Relaxed structures: Cmcm YSi(001) on Fm-3m SrO(100)

5 cells of YSi(001) on 8 of SrO(100), with [010] along [010]; the film is strained by −2.2% and −3.7% in the plane and +2.3% along its normal. The learned potential PET-MAD placed the film on the substrate, for up to three pairs of terminations. DFT then relaxed up to 6 Å on each side of the interface, with the rest of the substrate held and the rest of the film rigid, and the same atoms of each slab alone.

The interface (56 O, 30 Si, 56 Sr and 30 Y atoms), relaxed in r2SCAN+rVV10:
172
Lattice="-7.2816 7.2816 0 -3.6408 -10.9224 0 0 0 43.2" pbc="T T F"
Sr -3.641 -7.282 7.424
Sr -7.282 -3.641 7.424
Sr -3.641 -3.641 7.424
Sr -7.282 0 7.424
Sr -3.641 0 7.424
Sr 0 0 7.424
Sr -7.282 3.641 7.424
Sr -3.641 3.641 7.424
O -5.462 -5.466 7.495
O -1.822 -5.466 7.495
O -9.103 -1.825 7.495
O -5.462 -1.825 7.495
O -1.821 -1.825 7.495
O -5.462 1.816 7.495
O -1.821 1.816 7.495
O -5.462 5.457 7.495
Sr -5.461 -9.1 9.975
O -3.642 -7.28 9.976
Sr -9.102 -5.46 9.975
Sr -5.461 -5.46 9.975
Sr -1.82 -5.46 9.975
O -7.283 -3.64 9.976
O -3.642 -3.64 9.976
Sr -9.102 -1.819 9.975
Sr -5.461 -1.819 9.975
Sr -1.82 -1.819 9.975
O -7.283 0.001 9.976
O -3.642 0.001 9.976
O -0.001 0.001 9.976
Sr -5.461 1.822 9.975
O -7.283 3.642 9.976
O -3.642 3.642 9.976
Sr -3.641 -7.282 12.556
O -5.461 -5.461 12.556
O -1.82 -5.461 12.556
Sr -7.282 -3.641 12.556
Sr -3.641 -3.641 12.556
O -9.102 -1.82 12.556
O -5.461 -1.82 12.556
O -1.82 -1.82 12.556
Sr -7.282 0 12.556
Sr -3.641 0 12.556
Sr 0 0 12.556
O -5.461 1.82 12.556
O -1.82 1.82 12.556
Sr -7.282 3.641 12.556
Sr -3.641 3.641 12.556
O -5.461 5.461 12.556
O -3.641 -7.282 15.13
Sr -5.461 -5.461 15.13
Sr -1.82 -5.461 15.13
O -7.282 -3.641 15.13
O -3.641 -3.641 15.13
Sr -9.102 -1.82 15.13
Sr -5.461 -1.82 15.13
Sr -1.82 -1.82 15.13
O -7.282 0 15.13
O -3.641 0 15.13
O 0 0 15.13
Sr -5.461 1.82 15.13
Sr -1.82 1.82 15.13
O -7.282 3.641 15.13
O -3.641 3.641 15.13
Sr -5.461 5.461 15.13
Sr -3.641 -7.282 17.705
O -5.461 -5.461 17.705
O -1.82 -5.461 17.705
Sr -7.282 -3.641 17.705
Sr -3.641 -3.641 17.705
O -9.102 -1.82 17.705
O -5.461 -1.82 17.705
O -1.82 -1.82 17.705
Sr -7.282 0 17.705
Sr -3.641 0 17.705
Sr 0 0 17.705
O -5.461 1.82 17.705
O -1.82 1.82 17.705
Sr -7.282 3.641 17.705
Sr -3.641 3.641 17.705
O -5.461 5.461 17.705
Sr -5.488 -5.473 20.25
Sr -9.088 -1.792 20.249
Sr -5.463 1.826 20.214
O -3.653 -7.271 20.314
Sr -1.822 -5.458 20.267
O -3.679 -3.694 20.305
O -10.868 -3.603 20.307
O -7.291 -3.625 20.313
Sr -5.446 -1.818 20.282
Sr -1.837 -1.806 20.278
O -7.264 0.005 20.299
O -3.68 0.041 20.277
Sr -1.821 1.807 20.284
O -7.266 3.627 20.267
O -3.643 3.626 20.301
Sr -5.463 5.464 20.267
O -5.379 -9.166 22.644
O -5.399 -1.893 22.642
O -9.094 1.832 22.629
O -5.468 5.46 22.629
O -1.859 -1.786 22.721
Sr -3.616 -3.67 22.808
Sr -7.197 0.093 22.835
Sr -3.726 3.572 22.839
Sr -7.257 7.247 22.806
Sr -3.667 -7.281 23.036
Sr -7.283 -3.603 23.032
Sr -7.378 3.735 22.965
Sr -3.567 -0.069 23.088
O -5.696 -5.576 23.424
O -8.968 -1.568 23.43
O -5.534 1.907 23.438
Y -5.938 -5.924 25.628
Y -8.609 -1.312 25.63
Y -5.463 1.849 25.653
Si -5.586 -1.092 25.875
Si -2.519 1.978 25.872
Si -3.098 -6.074 26.03
Si -8.456 -4.152 26.037
Si -7.631 4.026 26.123
Y -3.272 -3.127 26.222
Y -0.468 -0.329 26.229
Y -4.136 -8.171 27.9
Y -6.349 -3.105 27.905
Si -6.441 -0.114 27.896
Y -3.451 -0.147 27.881
Si -3.483 2.844 27.894
Si -4.234 -5.181 27.954
Si -9.336 -3.005 27.957
Y -8.477 1.978 28
Y -5.579 4.874 28.006
Si -1.326 -2.273 28.064
Si -3.151 -6.285 29.948
Y -6.197 -6.152 29.925
Si -8.238 -4.093 29.948
Y -3.3 -3.238 29.948
Si -5.338 -1.177 29.896
Y -8.373 -1.045 29.927
Y -0.363 -0.302 29.948
Si -2.426 1.737 29.896
Y -5.455 1.852 29.91
Si -7.512 3.908 29.986
Y -4.138 -8.2 31.89
Si -4.249 -5.176 31.877
Y -6.323 -3.103 31.89
Si -9.346 -2.991 31.877
Si -1.337 -2.263 31.877
Y -3.41 -0.191 31.89
Si -6.434 -0.078 31.877
Y -8.507 1.994 31.89
Si -3.521 2.834 31.877
Y -5.595 4.907 31.89
Y -6.212 -6.126 33.843
Y -3.299 -3.214 33.843
Y -8.396 -1.029 33.843
Y -0.386 -0.301 33.843
Y -5.483 1.884 33.843
Si -3.173 -6.249 33.855
Si -8.27 -4.064 33.855
Si -5.358 -1.152 33.855
Si -2.445 1.761 33.855
Si -7.542 3.945 33.855
Y -4.18 -8.156 35.811
Si -4.171 -5.258 35.788
Si -9.268 -3.073 35.788
Y -6.364 -3.059 35.811
Si -1.259 -2.345 35.788
Si -6.356 -0.161 35.788
Y -3.452 -0.146 35.811
Y -8.549 2.038 35.811
Si -3.443 2.752 35.788
Y -5.636 4.951 35.811

The strained slab of Cmcm YSi(001) alone (30 Si and 30 Y atoms), relaxed in r2SCAN+rVV10:
60
Lattice="-7.2816 7.2816 0 -3.6408 -10.9224 0 0 0 23.04" pbc="T T F"
Y -6.17 -6.167 6.584
Si -3.252 -6.178 6.603
Si -8.349 -3.993 6.603
Y -3.258 -3.255 6.584
Y -8.355 -1.07 6.584
Si -5.437 -1.081 6.603
Y -0.345 -0.342 6.584
Y -5.442 1.842 6.584
Si -2.524 1.832 6.603
Si -7.621 4.016 6.603
Si -4.232 -5.19 8.543
Si -9.329 -3.006 8.543
Si -1.319 -2.277 8.543
Si -6.416 -0.093 8.543
Si -3.504 2.82 8.543
Y -4.127 -8.21 8.559
Y -6.311 -3.113 8.559
Y -3.398 -0.2 8.559
Y -8.495 1.984 8.559
Y -5.583 4.897 8.559
Y -6.188 -6.149 10.533
Y -3.276 -3.237 10.533
Y -8.373 -1.052 10.533
Y -0.363 -0.324 10.533
Y -5.46 1.86 10.533
Si -3.141 -6.284 10.552
Si -8.238 -4.1 10.552
Si -5.325 -1.187 10.552
Si -2.413 1.726 10.552
Si -7.51 3.91 10.552
Y -4.133 -8.204 12.496
Si -4.244 -5.179 12.484
Y -6.317 -3.107 12.496
Si -9.341 -2.995 12.484
Si -1.331 -2.267 12.484
Y -3.405 -0.194 12.496
Si -6.428 -0.082 12.484
Y -8.502 1.99 12.496
Si -3.516 2.83 12.484
Y -5.589 4.903 12.496
Y -6.206 -6.13 14.449
Y -3.294 -3.217 14.449
Y -8.391 -1.033 14.449
Y -0.381 -0.305 14.449
Y -5.478 1.88 14.449
Si -3.168 -6.252 14.462
Si -8.265 -4.068 14.462
Si -5.353 -1.155 14.462
Si -2.44 1.757 14.462
Si -7.537 3.942 14.462
Y -4.175 -8.16 16.417
Si -4.166 -5.261 16.395
Si -9.263 -3.077 16.395
Y -6.359 -3.063 16.417
Si -1.254 -2.349 16.395
Si -6.351 -0.164 16.395
Y -3.446 -0.15 16.417
Y -8.544 2.034 16.417
Si -3.438 2.749 16.395
Y -5.631 4.947 16.417
